Relaxed point defects in Be3Te2Br2 (I-42d)

Each is one defect in a periodic cell, named by the atoms that it adds and removes. Nearby atoms may have rearranged, and its site needn't be the most stable one. Unless it was free, the lattice is the bulk crystal's, which may come from another functional.

Li in place of one Be atom (Be23Br16LiTe16, charge -1), relaxed in r2SCAN+rVV10:
56
Lattice="-10.9779 0 0 0 -10.9779 0 -5.489 -5.489 10.9854" pbc="T T T"
Br -10.931 -8.149 0.008
Te -8.266 -5.53 0.045
Te -2.701 -5.406 0.038
Br -0.044 -2.803 0.025
Be -3.99 -9.69 1.302
Be -1.166 -6.828 1.296
Be -9.808 -4.143 1.303
Be -7.006 -1.292 1.33
Be -6.824 -6.934 1.449
Be -4.137 -4.007 1.458
Br -10.968 -5.492 2.591
Te -5.499 -10.959 2.707
Te -2.552 -8.29 2.689
Te -8.432 -2.742 2.75
Br -8.086 -8.201 2.75
Te -5.477 -5.48 2.809
Br -2.905 -2.715 2.752
Br -10.976 -10.988 2.873
Be -4.19 -12.455 4.082
Be -6.834 -9.473 4.064
Be -3.904 -6.819 4.146
Be -9.799 -12.302 4.19
Be -12.17 -9.671 4.175
Be -6.98 -4.147 4.204
Br -13.511 -5.675 5.297
Br -10.959 -8.322 5.441
Br -11.002 -13.638 5.48
Te -13.698 -11.047 5.468
Te -8.281 -10.884 5.452
Te -5.405 -8.148 5.529
Br -8.182 -5.462 5.524
Te -5.58 -2.773 5.542
Be -9.686 -9.491 6.805
Li -4.095 -4.622 6.797
Be -12.31 -12.475 6.853
Be -6.953 -12.321 6.902
Be -4.026 -9.603 6.93
Be -6.832 -6.645 6.873
Br -8.235 -13.551 8.241
Te -10.991 -10.96 8.201
Br -13.726 -8.355 8.242
Te -8.287 -8.072 8.217
Te -13.696 -13.887 8.256
Te -5.484 -10.97 8.283
Br -5.693 -5.583 8.318
Br -10.987 -5.46 8.375
Be -9.502 -12.309 9.541
Be -12.454 -9.601 9.549
Be -15.095 -12.467 9.648
Be -6.815 -9.474 9.647
Be -12.296 -15.218 9.685
Be -9.676 -6.669 9.656
Br -8.317 -5.493 10.942
Te -10.877 -13.738 10.969
Te -11.06 -8.179 10.97
Br -13.651 -5.476 10.96

Li in place of one Be atom (Be23Br16LiTe16, atomic moments summing to 0.6 μB), relaxed in r2SCAN+rVV10:
56
Lattice="-10.9779 0 0 0 -10.9779 0 -5.489 -5.489 10.9854" pbc="T T T"
Br -10.942 -8.163 0.014
Te -8.261 -5.525 0.041
Te -2.712 -5.41 0.034
Br -0.043 -2.803 0.051
Be -4.01 -9.705 1.28
Be -1.175 -6.824 1.294
Be -9.825 -4.157 1.319
Be -7.01 -1.312 1.334
Be -6.837 -6.94 1.462
Be -4.135 -4.006 1.456
Br -10.971 -5.504 2.6
Te -5.503 -10.972 2.705
Te -2.552 -8.305 2.663
Br -2.892 -2.723 2.745
Br -8.091 -8.203 2.76
Te -5.461 -5.486 2.819
Te -8.405 -2.76 2.776
Br -10.962 -11.01 2.854
Be -4.159 -12.452 4.064
Be -12.145 -9.675 4.144
Be -6.827 -9.471 4.06
Be -3.883 -6.839 4.138
Be -9.797 -12.308 4.188
Be -6.952 -4.187 4.233
Br -13.477 -5.681 5.28
Te -8.255 -10.903 5.447
Br -10.942 -8.329 5.415
Br -10.991 -13.65 5.482
Te -13.687 -11.027 5.452
Te -5.402 -8.14 5.532
Te -5.505 -13.742 5.587
Br -8.161 -5.448 5.561
Be -12.296 -12.454 6.789
Be -9.681 -9.502 6.775
Li -4.082 -4.766 6.804
Be -6.944 -12.33 6.925
Be -4.018 -9.588 6.926
Be -6.819 -6.651 6.893
Br -8.233 -13.56 8.241
Te -10.996 -10.954 8.2
Br -13.725 -8.341 8.237
Te -8.297 -8.085 8.212
Te -13.689 -13.792 8.289
Te -5.489 -10.94 8.288
Br -5.686 -5.591 8.364
Br -11.011 -5.476 8.359
Be -9.504 -12.315 9.529
Be -12.465 -9.588 9.538
Be -9.683 -6.678 9.648
Be -12.328 -15.301 9.679
Be -15.174 -12.443 9.674
Be -6.824 -9.458 9.667
Te -10.917 -13.735 10.945
Br -8.332 -5.495 10.927
Te -11.062 -8.183 10.965
Br -13.681 -5.496 10.97
